Relaxed crystal structures

IrInSn (F-43m), relaxed in r2SCAN+rVV10:
{"group": "F-43m", "cell": {"a": 6.326}, "sites": [["Ir", "4a", 0, 0, 0], ["In", "4c", 0.25, 0.25, 0.25], ["Sn", "4d", 0.75, 0.75, 0.75]]}

Rh5CuIn6 (P-3m1), relaxed in r2SCAN+rVV10:
{"group": "P-3m1", "cell": {"a": 4.509, "c": 11.118}, "sites": [["Cu", "1a", 0, 0, 0], ["In", "2d", "1/3", "2/3", 0.0821], ["Rh", "2d", "2/3", "1/3", 0.1694], ["In", "2c", 0, 0, 0.2495], ["Rh", "2d", "1/3", "2/3", 0.3352], ["In", "2d", "2/3", "1/3", 0.4166], ["Rh", "1b", 0, 0, 0.5]]}

Rh5AgIn6 (Pmmm), relaxed in r2SCAN+rVV10:
{"group": "Pmmm", "cell": {"a": 3.172, "b": 4.583, "c": 13.823}, "sites": [["Ag", "1a", 0, 0, 0], ["In", "1f", 0.5, 0.5, 0], ["Rh", "2r", 0, 0.5, 0.1684], ["In", "2s", 0.5, 0, 0.176], ["Rh", "2q", 0, 0, 0.34], ["In", "2t", 0.5, 0.5, 0.3345], ["Rh", "1g", 0, 0.5, 0.5], ["In", "1d", 0.5, 0, 0.5]]}

Rh5CuIn6 (Pmmn), relaxed in r2SCAN+rVV10:
{"group": "Pmmn", "origin": 1, "cell": {"a": 6.299, "b": 4.546, "c": 13.681}, "sites": [["Cu", "2a", 0, 0, 0.0802], ["Rh", "2a", 0, 0, 0.4185], ["Rh", "2a", 0, 0, 0.7485], ["Rh", "2b", 0, 0.5, 0.9142], ["Rh", "2b", 0, 0.5, 0.5827], ["Rh", "2b", 0, 0.5, 0.2518], ["In", "4f", 0.2519, 0, 0.9167], ["In", "4f", 0.2502, 0, 0.5834], ["In", "4f", 0.2486, 0, 0.25]]}

Rh5Zn2In5 (Pmn21), relaxed in r2SCAN+rVV10:
{"group": "Pmn2_1", "cell": {"a": 4.5, "b": 13.799, "c": 6.236}, "sites": [["Zn", "2a", 0, 0.0514, 0], ["Rh", "2a", 0, 0.0729, 0.5065], ["Rh", "2a", 0, 0.4175, 0.0034], ["Rh", "2a", 0, 0.4159, 0.5063], ["Rh", "2a", 0, 0.7493, 0.0083], ["Rh", "2a", 0, 0.7409, 0.5013], ["Zn", "2a", 0, 0.9043, 0.2609], ["In", "2a", 0, 0.9046, 0.7389], ["In", "2a", 0, 0.5815, 0.2529], ["In", "2a", 0, 0.5824, 0.7563], ["In", "2a", 0, 0.2492, 0.2553], ["In", "2a", 0, 0.2418, 0.7571]]}

Rh5CuZnIn5 (Pmn21), no spin, relaxed in r2SCAN+rVV10:
{"group": "Pmn2_1", "cell": {"a": 4.498, "b": 13.513, "c": 6.243}, "sites": [["Cu", "2a", 0, 0.0715, 0], ["Rh", "2a", 0, 0.0787, 0.4977], ["Rh", "2a", 0, 0.4168, -0.0009], ["Rh", "2a", 0, 0.4155, 0.5011], ["Rh", "2a", 0, 0.7539, 0.0033], ["Rh", "2a", 0, 0.7528, 0.4971], ["Zn", "2a", 0, 0.9167, 0.2501], ["In", "2a", 0, 0.9186, 0.7466], ["In", "2a", 0, 0.5848, 0.25], ["In", "2a", 0, 0.5856, 0.7501], ["In", "2a", 0, 0.2464, 0.249], ["In", "2a", 0, 0.2414, 0.7521]]}

Rh5CuIn4Ga2 (Pmmn), relaxed in r2SCAN+rVV10:
{"group": "Pmmn", "origin": 1, "cell": {"a": 6.182, "b": 4.489, "c": 13.355}, "sites": [["Cu", "2a", 0, 0, 0.0716], ["Rh", "2a", 0, 0, 0.4197], ["Rh", "2a", 0, 0, 0.7688], ["Rh", "2b", 0, 0.5, 0.9328], ["Rh", "2b", 0, 0.5, 0.5841], ["Rh", "2b", 0, 0.5, 0.2258], ["Ga", "4f", 0.2431, 0, 0.9217], ["In", "4f", 0.2517, 0, 0.5905], ["In", "4f", 0.249, 0, 0.244]]}

LiRh5In6 (Pmmn), relaxed in r2SCAN+rVV10:
{"group": "Pmmn", "origin": 1, "cell": {"a": 6.357, "b": 4.537, "c": 13.642}, "sites": [["Li", "2a", 0, 0, 0.0805], ["Rh", "2a", 0, 0, 0.4188], ["Rh", "2a", 0, 0, 0.7477], ["Rh", "2b", 0, 0.5, 0.9154], ["Rh", "2b", 0, 0.5, 0.5822], ["Rh", "2b", 0, 0.5, 0.2509], ["In", "4f", 0.2506, 0, 0.9164], ["In", "4f", 0.2504, 0, 0.5836], ["In", "4f", 0.25, 0, 0.2506]]}

Pt8Cu7In3 (Cmmm), relaxed in vdW-DF-cx:
{"group": "Cmmm", "cell": {"a": 11.892, "b": 11.824, "c": 3.711}, "sites": [["Cu", "2a", 0, 0, 0], ["Pt", "4g", 0.3321, 0, 0], ["Pt", "4i", 0, 0.3288, 0], ["Pt", "8p", 0.1636, 0.169, 0], ["In", "4h", 0.1639, 0, 0.5], ["In", "2c", 0.5, 0, 0.5], ["Cu", "4j", 0, 0.1698, 0.5], ["Cu", "8q", 0.3323, 0.1728, 0.5]]}

Pd8Cu7In3 (Cmmm), relaxed in vdW-DF-cx:
{"group": "Cmmm", "cell": {"a": 12.008, "b": 11.819, "c": 3.622}, "sites": [["Cu", "2a", 0, 0, 0], ["Pd", "4g", 0.3333, 0, 0], ["Pd", "4i", 0, 0.3282, 0], ["Pd", "8p", 0.1642, 0.1688, 0], ["In", "4h", 0.166, 0, 0.5], ["In", "2c", 0.5, 0, 0.5], ["Cu", "4j", 0, 0.1683, 0.5], ["Cu", "8q", 0.3328, 0.173, 0.5]]}

Pd8Au7In3 (Cmmm), relaxed in vdW-DF-cx:
{"group": "Cmmm", "cell": {"a": 12.559, "b": 12.255, "c": 3.828}, "sites": [["Au", "2a", 0, 0, 0], ["Pd", "4g", 0.3372, 0, 0], ["Pd", "4i", 0, 0.3346, 0], ["Pd", "8p", 0.1671, 0.1629, 0], ["In", "4h", 0.1753, 0, 0.5], ["In", "2c", 0.5, 0, 0.5], ["Au", "4j", 0, 0.169, 0.5], ["Au", "8q", 0.334, 0.1699, 0.5]]}

Pd8Au7In3 (Cmmm), relaxed in r2SCAN+rVV10:
{"group": "Cmmm", "cell": {"a": 12.594, "b": 12.256, "c": 3.836}, "sites": [["Au", "2a", 0, 0, 0], ["Pd", "4g", 0.337, 0, 0], ["Pd", "4i", 0, 0.3352, 0], ["Pd", "8p", 0.167, 0.1622, 0], ["In", "4h", 0.1754, 0, 0.5], ["In", "2c", 0.5, 0, 0.5], ["Au", "4j", 0, 0.1691, 0.5], ["Au", "8q", 0.3341, 0.1697, 0.5]]}

Pd8Au7In3 (Cmmm), relaxed in r2SCAN+rVV10:
{"group": "Cmmm", "cell": {"a": 34.361, "b": 4.16, "c": 4.137}, "sites": [["In", "2a", 0, 0, 0], ["Au", "2c", 0.5, 0, 0.5], ["Pd", "4g", 0.4442, 0, 0], ["Pd", "4h", 0.0557, 0, 0.5], ["In", "4g", 0.112, 0, 0], ["Au", "4h", 0.3891, 0, 0.5], ["Pd", "4g", 0.3341, 0, 0], ["Pd", "4h", 0.1656, 0, 0.5], ["Au", "4g", 0.2211, 0, 0], ["Au", "4h", 0.2792, 0, 0.5]]}

Pd8Au7In3 (Amm2), relaxed in r2SCAN+rVV10:
{"group": "Amm2", "cell": {"a": 3.836, "b": 4.145, "c": 37.179}, "sites": [["Au", "2a", 0, 0, 0], ["Pd", "2a", 0, 0, 0.1121], ["Pd", "2a", 0, 0, 0.2219], ["Pd", "2a", 0, 0, 0.3333], ["Pd", "2a", 0, 0, 0.4431], ["Pd", "2a", 0, 0, 0.5561], ["Pd", "2a", 0, 0, 0.667], ["Pd", "2a", 0, 0, 0.7778], ["Pd", "2a", 0, 0, 0.8885], ["Au", "2b", 0.5, 0, 0.0565], ["In", "2b", 0.5, 0, 0.1656], ["In", "2b", 0.5, 0, 0.2774], ["In", "2b", 0.5, 0, 0.3892], ["Au", "2b", 0.5, 0, 0.5005], ["Au", "2b", 0.5, 0, 0.6105], ["Au", "2b", 0.5, 0, 0.7221], ["Au", "2b", 0.5, 0, 0.8332], ["Au", "2b", 0.5, 0, 0.9443]]}
